Relaxed structures from a DFT study of iPrOH adsorbed on bare RuO2(110)

They can include metastable forms and reference structures, such as a clean host or a free molecule. Learned potentials proposed many of the starting structures, and made any amorphous part.

A slab (C3H8O73Ru36, net moment 10.1 μB), relaxed in r2SCAN+rVV10 with the first 36 atoms held:
120
Lattice="11.253 0 0 -4.1649 10.4539 0 0 0 30" pbc="T T F"
O 0 0 5
O 8.683 1.742 5
O 6.114 3.484 5
O 3.544 5.227 5
O 0.975 6.969 5
O -1.594 8.711 5
O 2.367 0.725 6.229
Ru 4.341 0.871 6.229
Ru 9.967 0.871 6.229
O 6.316 1.017 6.229
O -0.202 2.467 6.229
Ru 1.772 2.613 6.229
Ru 7.398 2.613 6.229
O 3.747 2.759 6.229
O 8.481 4.21 6.229
Ru -0.797 4.356 6.229
Ru 4.829 4.356 6.229
O 1.177 4.501 6.229
O 5.911 5.952 6.229
Ru 2.26 6.098 6.229
Ru 7.886 6.098 6.229
O -1.392 6.244 6.229
O 3.342 7.694 6.229
Ru -0.31 7.84 6.229
Ru 5.316 7.84 6.229
O 7.29 7.986 6.229
O 0.773 9.436 6.229
Ru -2.879 9.582 6.229
Ru 2.747 9.582 6.229
O 4.721 9.728 6.229
O 0 0 7.457
O 8.683 1.742 7.457
O 6.114 3.484 7.457
O 3.544 5.227 7.457
O 0.975 6.969 7.457
O -1.594 8.711 7.457
O 4.338 0.868 8.102
O 1.768 2.611 8.1
O -0.799 4.352 8.101
O 7.886 6.093 8.101
O 5.314 7.836 8.106
O 2.746 9.578 8.104
Ru 3.054 1.741 9.322
Ru 0.486 3.482 9.327
Ru 9.17 5.223 9.325
Ru 6.6 6.967 9.326
Ru 4.026 8.713 9.334
Ru 1.467 10.447 9.327
O 1.974 0.143 9.382
O 6.708 1.594 9.371
Ru 8.681 1.74 9.416
O -0.597 1.885 9.384
O 4.138 3.336 9.372
Ru 6.112 3.481 9.415
O 8.086 3.628 9.38
O 1.568 5.077 9.378
Ru 3.543 5.223 9.414
O 5.518 5.369 9.382
O -1.003 6.82 9.374
Ru 0.971 6.965 9.416
O 2.946 7.114 9.388
O 7.683 8.563 9.373
Ru -1.596 8.708 9.414
O 0.379 8.854 9.382
O 5.113 10.306 9.376
Ru 7.087 10.451 9.415
O 4.343 0.874 10.555
O 1.771 2.614 10.57
O -0.798 4.353 10.57
O 7.887 6.095 10.566
O 5.329 7.836 10.563
O 2.75 9.605 10.576
O 8.675 1.743 11.342
O 6.109 3.469 11.344
O 3.537 5.197 11.34
O 0.95 6.95 11.344
O -1.607 8.694 11.345
O 7.085 10.444 11.342
Ru 4.332 0.864 12.404
Ru 1.765 2.608 12.422
Ru -0.804 4.345 12.42
Ru 7.885 6.086 12.418
Ru 5.308 7.834 12.423
O 3.349 7.684 12.486
Ru 2.735 9.564 12.462
O 2.37 0.737 12.611
Ru 9.955 0.857 12.647
O 6.288 0.988 12.618
O -0.198 2.475 12.622
O 3.729 2.732 12.628
O 8.488 4.215 12.623
O 1.156 4.481 12.639
O 5.926 5.958 12.6
Ru 2.262 6.092 12.628
O -1.405 6.215 12.646
O 7.28 7.954 12.613
O 0.758 9.451 12.553
O 4.698 9.708 12.558
Ru 7.385 2.597 12.667
Ru 4.833 4.344 12.663
Ru -0.32 7.843 12.658
Ru -2.889 9.572 12.663
O 8.665 1.714 13.78
O 6.113 3.478 13.789
O 3.554 5.238 13.765
O 1.026 7.04 13.792
O -1.595 8.714 13.782
O 7.065 10.429 13.776
H 5.44 8.436 14.482
H 2.052 8.409 14.593
O 2.58 9.244 14.565
H 4.22 7.153 14.952
C 4.696 8.097 15.23
H 4.149 10.183 15.412
C 3.684 9.201 15.522
H 5.306 7.911 16.116
C 3.069 9.044 16.897
H 2.59 8.066 16.993
H 2.324 9.82 17.069
H 3.839 9.122 17.665

A slab (C3H8O73Ru36, net moment 10.1 μB), relaxed in r2SCAN+rVV10 with the first 36 atoms held:
120
Lattice="11.253 0 0 -4.1649 10.4539 0 0 0 30" pbc="T T F"
O 0 0 5
O 8.683 1.742 5
O 6.114 3.484 5
O 3.544 5.227 5
O 0.975 6.969 5
O -1.594 8.711 5
O 2.367 0.725 6.229
Ru 4.341 0.871 6.229
Ru 9.967 0.871 6.229
O 6.316 1.017 6.229
O -0.202 2.467 6.229
Ru 1.772 2.613 6.229
Ru 7.398 2.613 6.229
O 3.747 2.759 6.229
O 8.481 4.21 6.229
Ru -0.797 4.356 6.229
Ru 4.829 4.356 6.229
O 1.177 4.501 6.229
O 5.911 5.952 6.229
Ru 2.26 6.098 6.229
Ru 7.886 6.098 6.229
O -1.392 6.244 6.229
O 3.342 7.694 6.229
Ru -0.31 7.84 6.229
Ru 5.316 7.84 6.229
O 7.29 7.986 6.229
O 0.773 9.436 6.229
Ru -2.879 9.582 6.229
Ru 2.747 9.582 6.229
O 4.721 9.728 6.229
O 0 0 7.457
O 8.683 1.742 7.457
O 6.114 3.484 7.457
O 3.544 5.227 7.457
O 0.975 6.969 7.457
O -1.594 8.711 7.457
O 4.337 0.866 8.101
O 1.769 2.607 8.1
O -0.802 4.351 8.103
O 7.88 6.093 8.107
O 5.315 7.832 8.108
O 2.742 9.578 8.101
Ru 3.054 1.738 9.327
Ru 0.485 3.481 9.322
Ru 9.16 5.228 9.333
Ru 6.604 6.963 9.342
Ru 4.03 8.707 9.327
Ru 1.458 10.449 9.324
O 1.971 0.141 9.386
O 6.706 1.589 9.37
Ru 8.68 1.737 9.412
O -0.599 1.885 9.383
O 4.136 3.334 9.376
Ru 6.111 3.476 9.415
O 8.084 3.627 9.386
O 1.566 5.077 9.368
Ru 3.539 5.222 9.412
O 5.518 5.367 9.393
O -1.003 6.819 9.369
Ru 0.97 6.963 9.412
O 2.945 7.111 9.383
O 7.682 8.562 9.376
Ru -1.597 8.706 9.415
O 0.377 8.852 9.38
O 5.11 10.305 9.37
Ru 7.084 10.45 9.414
O 4.339 0.867 10.568
O 1.771 2.611 10.568
O -0.797 4.358 10.559
O 7.91 6.111 10.591
O 5.309 7.853 10.57
O 2.745 9.581 10.565
O 8.668 1.716 11.343
O 6.104 3.442 11.341
O 3.509 5.202 11.337
O 0.955 6.948 11.34
O -1.594 8.695 11.338
O 7.072 10.441 11.34
Ru 4.331 0.854 12.418
Ru 1.763 2.6 12.42
Ru -0.809 4.34 12.408
Ru 5.309 7.822 12.429
Ru 2.735 9.569 12.417
O 5.891 5.945 12.464
Ru 7.862 6.076 12.482
O 2.368 0.728 12.607
O 6.291 0.986 12.646
O -0.199 2.47 12.607
O 3.73 2.726 12.634
O 8.493 4.195 12.556
Ru 4.814 4.346 12.613
O 1.15 4.47 12.633
O -1.418 6.203 12.641
O 3.336 7.703 12.592
O 7.278 7.953 12.567
O 0.774 9.438 12.61
Ru -2.89 9.563 12.636
O 4.693 9.698 12.626
Ru 9.957 0.853 12.665
Ru 7.403 2.593 12.655
Ru 2.24 6.091 12.663
Ru -0.321 7.816 12.665
O 8.683 1.737 13.785
O 6.156 3.543 13.787
O 3.54 5.231 13.757
O 0.969 6.965 13.791
O -1.598 8.702 13.765
O 7.075 10.427 13.771
H 7.007 4.871 14.48
O 7.528 5.714 14.586
H 6.031 8.214 14.575
H 4.951 6.716 14.672
C 5.701 7.343 15.167
H -2.856 8.071 15.495
C 6.905 6.529 15.633
H 5.205 7.777 16.039
C 7.986 7.388 16.239
H 6.55 5.794 16.363
H -2.455 6.77 16.623
H 7.573 7.976 17.06

A slab (C3H8O73Ru36, net moment 10.1 μB), relaxed in r2SCAN+rVV10 with the first 36 atoms held:
120
Lattice="11.253 0 0 -4.1649 10.4539 0 0 0 30" pbc="T T F"
O 0 0 5
O 8.683 1.742 5
O 6.114 3.484 5
O 3.544 5.227 5
O 0.975 6.969 5
O -1.594 8.711 5
O 2.367 0.725 6.229
Ru 4.341 0.871 6.229
Ru 9.967 0.871 6.229
O 6.316 1.017 6.229
O -0.202 2.467 6.229
Ru 1.772 2.613 6.229
Ru 7.398 2.613 6.229
O 3.747 2.759 6.229
O 8.481 4.21 6.229
Ru -0.797 4.356 6.229
Ru 4.829 4.356 6.229
O 1.177 4.501 6.229
O 5.911 5.952 6.229
Ru 2.26 6.098 6.229
Ru 7.886 6.098 6.229
O -1.392 6.244 6.229
O 3.342 7.694 6.229
Ru -0.31 7.84 6.229
Ru 5.316 7.84 6.229
O 7.29 7.986 6.229
O 0.773 9.436 6.229
Ru -2.879 9.582 6.229
Ru 2.747 9.582 6.229
O 4.721 9.728 6.229
O 0 0 7.457
O 8.683 1.742 7.457
O 6.114 3.484 7.457
O 3.544 5.227 7.457
O 0.975 6.969 7.457
O -1.594 8.711 7.457
O 4.339 0.867 8.101
O 1.771 2.608 8.1
O -0.799 4.35 8.102
O 7.882 6.095 8.104
O 5.313 7.835 8.106
O 2.742 9.58 8.101
Ru 3.055 1.738 9.327
Ru 0.487 3.48 9.322
Ru 9.162 5.228 9.327
Ru 6.604 6.964 9.334
Ru 4.03 8.709 9.326
Ru 1.458 10.45 9.325
O 1.972 0.142 9.384
O 6.707 1.591 9.373
Ru 8.681 1.738 9.414
O -0.598 1.885 9.383
O 4.136 3.335 9.377
Ru 6.111 3.478 9.416
O 8.085 3.627 9.383
O 1.567 5.077 9.371
Ru 3.541 5.223 9.414
O 5.518 5.368 9.388
O -1.002 6.82 9.37
Ru 0.971 6.965 9.415
O 2.946 7.112 9.383
O 7.682 8.563 9.375
Ru -1.596 8.707 9.416
O 0.378 8.853 9.381
O 5.111 10.305 9.373
Ru 7.086 10.45 9.415
O 4.34 0.868 10.57
O 1.772 2.611 10.57
O -0.795 4.356 10.555
O 7.905 6.109 10.577
O 5.308 7.849 10.563
O 2.744 9.581 10.566
O 8.67 1.721 11.345
O 6.104 3.451 11.344
O 3.518 5.206 11.34
O 0.961 6.956 11.344
O -1.593 8.701 11.342
O 7.079 10.444 11.342
Ru 4.333 0.858 12.42
Ru 1.769 2.601 12.422
Ru -0.802 4.341 12.403
Ru 5.312 7.827 12.423
Ru 2.735 9.574 12.418
O 5.898 5.952 12.486
Ru 7.871 6.077 12.462
O 2.372 0.729 12.622
O 6.292 0.992 12.647
O -0.194 2.471 12.61
O 3.735 2.729 12.639
O 8.499 4.198 12.551
Ru 4.821 4.352 12.628
O 1.157 4.472 12.629
O -1.411 6.204 12.618
O 3.341 7.707 12.599
O 7.279 7.954 12.56
O 0.773 9.442 12.622
Ru -2.89 9.562 12.648
O 4.694 9.703 12.614
Ru 9.96 0.855 12.663
Ru 7.404 2.602 12.657
Ru 2.246 6.094 12.663
Ru -0.322 7.819 12.667
O 8.685 1.741 13.782
O 6.16 3.556 13.792
O 3.549 5.237 13.765
O 0.967 6.963 13.789
O -1.616 8.681 13.781
O 7.073 10.421 13.776
H 5.82 8.16 14.487
H 7.05 5.007 14.588
O 7.631 5.807 14.564
H 5.081 6.553 14.959
C 5.782 7.344 15.235
H 7.922 7.609 15.416
C 7.183 6.813 15.524
H 5.386 7.842 16.123
C 7.267 6.18 16.898
H 6.535 5.373 16.994
H 8.263 5.774 17.067
H 7.056 6.923 17.667

A slab (C3H8O73Ru36, net moment 10.1 μB), relaxed in r2SCAN+rVV10 with the first 36 atoms held:
120
Lattice="11.253 0 0 -4.1649 10.4539 0 0 0 30" pbc="T T F"
O 0 0 5
O 8.683 1.742 5
O 6.114 3.484 5
O 3.544 5.227 5
O 0.975 6.969 5
O -1.594 8.711 5
O 2.367 0.725 6.229
Ru 4.341 0.871 6.229
Ru 9.967 0.871 6.229
O 6.316 1.017 6.229
O -0.202 2.467 6.229
Ru 1.772 2.613 6.229
Ru 7.398 2.613 6.229
O 3.747 2.759 6.229
O 8.481 4.21 6.229
Ru -0.797 4.356 6.229
Ru 4.829 4.356 6.229
O 1.177 4.501 6.229
O 5.911 5.952 6.229
Ru 2.26 6.098 6.229
Ru 7.886 6.098 6.229
O -1.392 6.244 6.229
O 3.342 7.694 6.229
Ru -0.31 7.84 6.229
Ru 5.316 7.84 6.229
O 7.29 7.986 6.229
O 0.773 9.436 6.229
Ru -2.879 9.582 6.229
Ru 2.747 9.582 6.229
O 4.721 9.728 6.229
O 0 0 7.457
O 8.683 1.742 7.457
O 6.114 3.484 7.457
O 3.544 5.227 7.457
O 0.975 6.969 7.457
O -1.594 8.711 7.457
O 4.346 0.876 8.1
O 1.775 2.62 8.104
O -0.793 4.362 8.104
O 7.894 6.104 8.104
O 5.318 7.848 8.099
O 2.75 9.589 8.101
Ru 5.63 0.006 9.327
Ru 3.06 1.746 9.322
Ru 0.482 3.495 9.335
Ru -2.07 5.224 9.336
Ru 6.603 6.974 9.32
Ru 4.035 8.717 9.325
Ru 0.004 0.007 9.414
O 1.978 0.151 9.369
O 6.712 1.602 9.386
Ru 8.688 1.747 9.417
O -0.592 1.893 9.371
O 4.143 3.344 9.384
Ru 6.118 3.491 9.415
O 8.092 3.634 9.373
O 1.571 5.087 9.389
Ru 3.549 5.232 9.413
O 5.521 5.378 9.367
O -0.994 6.827 9.392
Ru 0.981 6.976 9.416
O 2.955 7.121 9.372
O 7.687 8.571 9.384
Ru -1.592 8.718 9.413
O 0.383 8.864 9.375
O 5.118 10.313 9.384
O 4.343 0.873 10.568
O 1.77 2.612 10.559
O -0.809 4.332 10.596
O 7.879 6.095 10.551
O 5.317 7.843 10.566
O 2.749 9.587 10.567
O 0.015 0.026 11.342
O 8.699 1.76 11.342
O 6.127 3.508 11.342
O 3.569 5.251 11.341
O 1.002 6.997 11.343
O -1.583 8.749 11.34
Ru 4.352 0.885 12.42
Ru 1.783 2.629 12.408
Ru 7.893 6.117 12.402
Ru 5.324 7.858 12.418
Ru 2.758 9.601 12.418
Ru -0.782 4.389 12.49
O -1.405 6.269 12.501
O 2.388 0.761 12.634
O 6.315 1.016 12.604
O -0.172 2.508 12.639
O 3.745 2.755 12.603
O 8.5 4.252 12.618
O 1.198 4.497 12.55
O 5.935 5.988 12.633
Ru 2.282 6.104 12.647
O 3.361 7.731 12.639
Ru -0.309 7.86 12.627
O 7.284 7.986 12.596
O 0.798 9.466 12.637
O 4.72 9.729 12.606
Ru 9.987 0.893 12.663
Ru 7.411 2.634 12.651
Ru 4.844 4.369 12.668
Ru -2.877 9.603 12.667
O 0.002 0.005 13.787
O 8.69 1.749 13.77
O 6.123 3.495 13.78
O 3.552 5.229 13.779
O 0.944 6.914 13.783
O -1.602 8.71 13.768
H 0.071 5.581 14.482
O -0.551 4.81 14.59
H 8.825 5.694 14.748
H 8.774 3.264 15.402
C -1.667 5.259 15.422
H -0.801 7.204 15.81
C 9.016 4.049 16.116
C -1.173 6.338 16.359
H 8.105 4.328 16.648
H 9.739 3.657 16.834
H -0.38 5.947 16.998
H -1.997 6.669 16.993

A slab (C3H8O73Ru36, net moment 10.3 μB), relaxed in r2SCAN+rVV10 with the first 36 atoms held:
120
Lattice="11.253 0 0 -4.1649 10.4539 0 0 0 30" pbc="T T F"
O 0 0 5
O 8.683 1.742 5
O 6.114 3.484 5
O 3.544 5.227 5
O 0.975 6.969 5
O -1.594 8.711 5
O 2.367 0.725 6.229
Ru 4.341 0.871 6.229
Ru 9.967 0.871 6.229
O 6.316 1.017 6.229
O -0.202 2.467 6.229
Ru 1.772 2.613 6.229
Ru 7.398 2.613 6.229
O 3.747 2.759 6.229
O 8.481 4.21 6.229
Ru -0.797 4.356 6.229
Ru 4.829 4.356 6.229
O 1.177 4.501 6.229
O 5.911 5.952 6.229
Ru 2.26 6.098 6.229
Ru 7.886 6.098 6.229
O -1.392 6.244 6.229
O 3.342 7.694 6.229
Ru -0.31 7.84 6.229
Ru 5.316 7.84 6.229
O 7.29 7.986 6.229
O 0.773 9.436 6.229
Ru -2.879 9.582 6.229
Ru 2.747 9.582 6.229
O 4.721 9.728 6.229
O 0 0 7.457
O 8.683 1.742 7.457
O 6.114 3.484 7.457
O 3.544 5.227 7.457
O 0.975 6.969 7.457
O -1.594 8.711 7.457
O 4.339 0.869 8.1
O 1.771 2.611 8.1
O -0.8 4.354 8.102
O 7.882 6.098 8.108
O 5.317 7.836 8.108
O 2.746 9.58 8.102
Ru 3.056 1.74 9.326
Ru 0.487 3.482 9.322
Ru 9.166 5.228 9.331
Ru 6.6 6.968 9.342
Ru 4.034 8.708 9.33
Ru 1.46 10.452 9.322
O 1.973 0.144 9.382
O 6.708 1.593 9.373
Ru 8.682 1.74 9.414
O -0.597 1.887 9.379
O 4.138 3.336 9.378
Ru 6.113 3.481 9.414
O 8.087 3.629 9.38
O 1.568 5.079 9.373
Ru 3.541 5.225 9.414
O 5.517 5.371 9.387
O -1 6.821 9.375
Ru 0.973 6.967 9.414
O 2.948 7.113 9.38
O 7.683 8.565 9.381
Ru -1.595 8.709 9.415
O 0.379 8.855 9.379
O 5.112 10.307 9.375
Ru 7.086 10.453 9.415
O 4.341 0.87 10.567
O 1.772 2.612 10.567
O -0.796 4.356 10.561
O 7.898 6.096 10.58
O 5.31 7.851 10.58
O 2.746 9.584 10.561
O 11.245 0.002 11.339
O 8.676 1.733 11.342
O 6.111 3.461 11.337
O 3.523 5.216 11.337
O 0.968 6.959 11.342
O -1.59 8.704 11.339
Ru 4.337 0.865 12.418
Ru 1.769 2.606 12.418
Ru -0.796 4.347 12.412
Ru 2.738 9.581 12.411
O 5.912 5.953 12.509
Ru 7.879 6.089 12.451
Ru 5.31 7.832 12.451
O 2.374 0.736 12.613
O 6.298 0.995 12.628
O -0.193 2.478 12.615
O 3.73 2.735 12.623
O 8.502 4.211 12.589
Ru 4.827 4.352 12.629
O 1.164 4.476 12.629
O -1.4 6.212 12.615
O 3.335 7.714 12.587
O 7.278 7.967 12.55
O 0.779 9.449 12.615
Ru -2.887 9.572 12.639
O 4.694 9.711 12.613
Ru 9.958 0.864 12.662
Ru 7.402 2.608 12.662
Ru 2.253 6.099 12.662
Ru -0.313 7.828 12.662
O 8.682 1.741 13.783
O 6.122 3.507 13.768
O 3.562 5.243 13.768
O 0.974 6.968 13.783
O -1.606 8.697 13.769
O 7.079 10.439 13.768
H 7.318 5.508 14.422
H 4.97 7.098 14.417
H 8.26 7.082 14.728
H 6.087 8.556 14.719
C 5.536 7.712 15.149
C 7.675 6.261 15.155
H 5.362 5.168 15.787
H 8.334 5.69 15.812
H 4.762 8.119 15.801
C 6.46 6.775 15.931
O 5.731 5.705 16.501
H 6.841 7.341 16.787

A slab (C3H8O73Ru36, net moment 4.5 μB), relaxed in rev-vdW-DF2 with the first 36 atoms held:
120
Lattice="11.316 0 0 -4.1882 10.5124 0 0 0 30.168" pbc="T T F"
O 0 0 5.028
O 8.732 1.752 5.028
O 6.148 3.503 5.028
O 3.564 5.256 5.028
O 0.981 7.008 5.028
O -1.603 8.76 5.028
O 2.38 0.729 6.264
Ru 4.365 0.876 6.264
Ru 10.023 0.876 6.264
O 6.351 1.023 6.264
O -0.203 2.481 6.264
Ru 1.782 2.628 6.264
Ru 7.439 2.628 6.264
O 3.768 2.775 6.264
O 8.528 4.234 6.264
Ru -0.802 4.38 6.264
Ru 4.856 4.38 6.264
O 1.184 4.526 6.264
O 5.944 5.985 6.264
Ru 2.273 6.132 6.264
Ru 7.93 6.132 6.264
O -1.4 6.279 6.264
O 3.361 7.737 6.264
Ru -0.312 7.884 6.264
Ru 5.346 7.884 6.264
O 7.331 8.031 6.264
O 0.777 9.489 6.264
Ru -2.895 9.636 6.264
Ru 2.762 9.636 6.264
O 4.747 9.783 6.264
O 0 0 7.499
O 8.732 1.752 7.499
O 6.148 3.503 7.499
O 3.564 5.256 7.499
O 0.981 7.008 7.499
O -1.603 8.76 7.499
O 4.361 0.87 8.158
O 1.778 2.62 8.158
O -0.801 4.374 8.159
O 7.926 6.129 8.159
O 5.341 7.881 8.162
O 2.756 9.63 8.158
O 1.976 0.134 9.438
O 6.749 1.605 9.419
Ru 3.07 1.747 9.376
O -0.61 1.889 9.439
O 4.164 3.359 9.422
Ru 0.491 3.499 9.372
Ru 6.146 3.498 9.444
O 8.127 3.641 9.431
O 1.584 5.111 9.423
Ru 9.215 5.257 9.373
O 5.545 5.393 9.434
O -1.002 6.865 9.421
Ru 6.642 7.004 9.377
O 2.96 7.14 9.439
O 7.729 8.619 9.424
Ru 4.05 8.758 9.374
O 0.374 8.893 9.435
O 5.142 10.371 9.424
Ru 1.466 10.507 9.373
Ru 8.727 1.749 9.464
Ru 3.564 5.25 9.462
Ru 0.978 7.002 9.456
Ru -1.605 8.756 9.46
Ru 7.123 10.509 9.454
O 4.36 0.868 10.602
O 1.784 2.624 10.608
O -0.801 4.38 10.59
O 7.951 6.148 10.608
O 5.337 7.89 10.597
O 2.757 9.636 10.605
O 8.719 1.719 11.401
O 6.136 3.467 11.37
O 3.532 5.231 11.398
O 0.966 6.983 11.391
O -1.608 8.739 11.392
O 7.107 10.497 11.389
Ru 4.349 0.849 12.474
Ru 1.774 2.604 12.488
Ru -0.818 4.353 12.464
O 5.935 5.968 12.502
Ru 7.908 6.1 12.515
Ru 5.338 7.852 12.48
Ru 2.745 9.617 12.486
O 2.376 0.726 12.63
O -0.199 2.483 12.619
O 3.757 2.728 12.648
O 8.531 4.221 12.554
O 1.152 4.479 12.646
O -1.429 6.22 12.64
O 3.363 7.743 12.613
O 7.308 7.987 12.596
O 0.779 9.485 12.632
O 4.711 9.736 12.642
Ru 10.007 0.85 12.698
O 6.313 0.99 12.654
Ru 7.394 2.633 12.699
Ru 4.877 4.338 12.68
Ru 2.262 6.111 12.695
Ru -0.327 7.847 12.704
Ru -2.923 9.61 12.69
O 8.71 1.749 13.751
O 3.578 5.238 13.758
O 0.979 6.996 13.811
O -1.632 8.723 13.784
O 7.108 10.482 13.82
O 6.22 3.622 13.937
H 5.831 8.107 14.53
H 7.065 4.955 14.611
O 7.659 5.779 14.614
H 5.087 6.508 15.064
C 5.801 7.306 15.311
H 7.948 7.582 15.497
C 7.208 6.772 15.589
H 5.42 7.841 16.194
C 7.296 6.122 16.962
H 6.566 5.302 17.05
H 8.303 5.719 17.127
H 7.08 6.861 17.747

A slab (C3H8O73Ru36, net moment 7.8 μB), relaxed in vdW-DF2 with the first 36 atoms held:
120
Lattice="11.6063 0 0 -4.2956 10.7821 0 0 0 30.942" pbc="T T F"
O 0 0 5.157
O 8.956 1.797 5.157
O 6.306 3.593 5.157
O 3.655 5.391 5.157
O 1.006 7.188 5.157
O -1.644 8.985 5.157
O 2.441 0.748 6.425
Ru 4.477 0.898 6.425
Ru 10.28 0.898 6.425
O 6.514 1.049 6.425
O -0.208 2.545 6.425
Ru 1.828 2.695 6.425
Ru 7.63 2.695 6.425
O 3.865 2.846 6.425
O 8.747 4.342 6.425
Ru -0.822 4.493 6.425
Ru 4.981 4.493 6.425
O 1.214 4.642 6.425
O 6.097 6.139 6.425
Ru 2.331 6.29 6.425
Ru 8.134 6.29 6.425
O -1.436 6.44 6.425
O 3.447 7.936 6.425
Ru -0.32 8.086 6.425
Ru 5.483 8.086 6.425
O 7.519 8.237 6.425
O 0.797 9.732 6.425
Ru -2.969 9.883 6.425
Ru 2.833 9.883 6.425
O 4.869 10.034 6.425
O 0 0 7.691
O 8.956 1.797 7.691
O 6.306 3.593 7.691
O 3.655 5.391 7.691
O 1.006 7.188 7.691
O -1.644 8.985 7.691
O 4.475 0.895 8.368
O 1.827 2.691 8.367
O -0.825 4.488 8.37
O 8.131 6.286 8.37
O 5.481 8.082 8.37
O 2.829 9.881 8.367
Ru 3.151 1.794 9.621
Ru 0.503 3.591 9.615
Ru 9.449 5.394 9.623
Ru 6.816 7.182 9.623
Ru 4.155 8.984 9.615
Ru 1.505 10.78 9.62
O 2.032 0.142 9.678
O 6.921 1.647 9.669
Ru 8.954 1.793 9.701
O -0.618 1.94 9.676
O 4.27 3.445 9.671
Ru 6.303 3.589 9.702
O 8.336 3.738 9.679
O 1.621 5.242 9.667
Ru 3.653 5.388 9.701
O 5.689 5.533 9.68
O -1.03 7.04 9.668
Ru 1.003 7.184 9.701
O 3.036 7.331 9.676
O 7.928 8.836 9.668
Ru -1.646 8.982 9.701
O 0.387 9.127 9.677
O 5.275 10.634 9.666
Ru 7.309 10.779 9.7
O 4.476 0.895 10.889
O 1.829 2.693 10.889
O -0.82 4.493 10.873
O 8.146 6.302 10.902
O 5.481 8.092 10.871
O 2.83 9.883 10.887
O 8.948 1.774 11.68
O 6.294 3.571 11.683
O 3.636 5.374 11.68
O 0.995 7.174 11.681
O -1.65 8.972 11.681
O 7.302 10.77 11.68
Ru 4.47 0.886 12.806
Ru 1.823 2.681 12.81
Ru -0.829 4.476 12.787
Ru 5.474 8.071 12.787
Ru 2.821 9.873 12.807
O 8.768 4.333 12.908
O 6.088 6.148 12.888
Ru 8.12 6.265 12.856
O 2.45 0.756 12.975
Ru 10.274 0.882 13.034
O 6.487 1.019 12.991
O -0.199 2.556 12.963
Ru 7.629 2.685 13.028
O 3.849 2.81 12.99
Ru 4.974 4.485 13.021
O 1.189 4.605 12.982
Ru 2.321 6.279 13.034
O -1.456 6.391 12.971
O 3.453 7.95 12.955
Ru -0.334 8.065 13.039
O 7.492 8.201 12.954
O 0.802 9.744 12.977
Ru -2.982 9.863 13.029
O 4.841 9.997 12.976
O 8.952 1.792 14.151
O 6.35 3.659 14.191
O 3.662 5.393 14.151
O 0.999 7.183 14.159
O -1.667 8.954 14.167
O 7.304 10.762 14.158
O 7.981 5.952 15.044
H 7.379 5.176 15.13
H 5.981 7.994 15.163
H 8.329 7.809 15.814
H 5.532 6.542 16.094
C 7.679 6.979 16.092
C 6.206 7.402 16.061
H 5.99 8.051 16.913
H 9.146 6.078 17.405
C 8.103 6.391 17.44
H 7.483 5.529 17.702
H 7.991 7.143 18.224
